Relaxed structures: Na(110) on Ta-ended Ta2AlC(0001) (211 MAX structure)

The metal film is strained to fit the substrate, and the learned potential PET-MAD placed it. DFT then relaxed the substrate's upper half and the film's two nearest planes, with the rest of the film rigid.

The strained film alone (24 Na atoms), relaxed in r2SCAN+rVV10:
24
Lattice="-1.5344 7.9726 0 -9.206 0 0 0 0 34.7871" pbc="T T F"
Na -0.663 0.127 20.207
Na -3.933 1.58 20.212
Na -7.302 2.795 20.208
Na -1.38 4.231 20.206
Na -4.763 5.429 20.211
Na -8.038 6.915 20.211
Na -6.878 0.864 23.243
Na -0.999 2.183 23.189
Na -4.321 3.511 23.245
Na -7.651 4.846 23.187
Na -1.765 6.17 23.238
Na -5.09 7.496 23.191
Na -0.63 0.185 26.306
Na -3.954 1.513 26.306
Na -7.279 2.842 26.306
Na -1.397 4.171 26.306
Na -4.721 5.5 26.306
Na -8.046 6.829 26.306
Na -6.895 0.849 29.282
Na -1.013 2.178 29.282
Na -4.338 3.507 29.282
Na -7.662 4.835 29.282
Na -1.78 6.164 29.282
Na -5.105 7.493 29.282

The substrate's slab alone (18 Al, 18 C and 36 Ta atoms), relaxed in r2SCAN+rVV10:
72
Lattice="-1.5344 7.9726 0 -9.206 0 0 0 0 34.7871" pbc="T T F"
Al -9.209 1.773 5.5
Al -6.14 1.773 5.5
Al -3.071 1.773 5.5
Al -7.674 4.431 5.5
Al -4.606 4.431 5.5
Al -1.537 4.431 5.5
Al -9.209 7.088 5.5
Al -6.14 7.088 5.5
Al -3.071 7.088 5.5
Ta -7.677 0.889 7.719
Ta -4.609 0.889 7.719
Ta -1.54 0.889 7.719
Ta -9.212 3.547 7.719
Ta -6.143 3.547 7.719
Ta -3.074 3.547 7.719
Ta -7.677 6.204 7.719
Ta -4.609 6.204 7.719
Ta -1.54 6.204 7.719
C -6.14 0.002 8.976
C -3.072 0.002 8.976
C -0.003 0.002 8.976
C -7.675 2.659 8.976
C -4.606 2.659 8.976
C -1.537 2.659 8.976
C -9.209 5.317 8.976
C -6.14 5.317 8.976
C -3.072 5.317 8.976
Ta -9.206 1.772 10.237
Ta -6.137 1.772 10.237
Ta -3.069 1.772 10.237
Ta -7.672 4.429 10.237
Ta -4.603 4.429 10.237
Ta -1.534 4.429 10.237
Ta -9.206 7.087 10.237
Ta -6.137 7.087 10.237
Ta -3.069 7.087 10.237
Al -7.672 0.886 12.456
Al -4.603 0.886 12.456
Al -1.534 0.886 12.456
Al -9.206 3.543 12.456
Al -6.137 3.543 12.456
Al -3.069 3.543 12.456
Al -7.672 6.201 12.456
Al -4.603 6.201 12.456
Al -1.534 6.201 12.456
Ta -9.204 1.771 14.699
Ta -6.136 1.771 14.699
Ta -3.067 1.771 14.699
Ta -7.67 4.429 14.699
Ta -4.601 4.429 14.699
Ta -1.532 4.429 14.699
Ta -9.204 7.086 14.699
Ta -6.135 7.086 14.699
Ta -3.067 7.086 14.699
C -9.204 -0.001 15.964
C -6.135 -0.001 15.964
C -3.067 -0.001 15.964
C -7.67 2.657 15.964
C -4.601 2.657 15.964
C -1.532 2.657 15.964
C -9.204 5.314 15.964
C -6.135 5.314 15.964
C -3.067 5.314 15.964
Ta -7.669 0.885 17.164
Ta -4.6 0.885 17.164
Ta -1.532 0.885 17.164
Ta -9.203 3.542 17.164
Ta -6.135 3.542 17.164
Ta -3.066 3.542 17.164
Ta -7.669 6.2 17.164
Ta -4.6 6.2 17.164
Ta -1.532 6.2 17.164

The strained film alone (24 Na atoms), relaxed in r2SCAN+rVV10:
24
Lattice="-1.5344 7.9726 0 -9.206 0 0 0 0 34.7871" pbc="T T F"
Na -0.614 0.186 19.352
Na -3.939 1.515 19.352
Na -7.263 2.843 19.352
Na -1.381 4.172 19.352
Na -4.706 5.501 19.352
Na -8.03 6.83 19.352
Na -6.879 0.85 22.329
Na -0.998 2.179 22.329
Na -4.322 3.508 22.329
Na -7.646 4.837 22.329
Na -1.765 6.165 22.329
Na -5.089 7.494 22.329
Na -0.614 0.186 25.305
Na -3.939 1.515 25.305
Na -7.263 2.843 25.305
Na -1.381 4.172 25.305
Na -4.706 5.501 25.305
Na -8.03 6.83 25.305
Na -6.879 0.85 28.281
Na -0.998 2.179 28.281
Na -4.322 3.508 28.281
Na -7.646 4.837 28.281
Na -1.765 6.165 28.281
Na -5.089 7.494 28.281
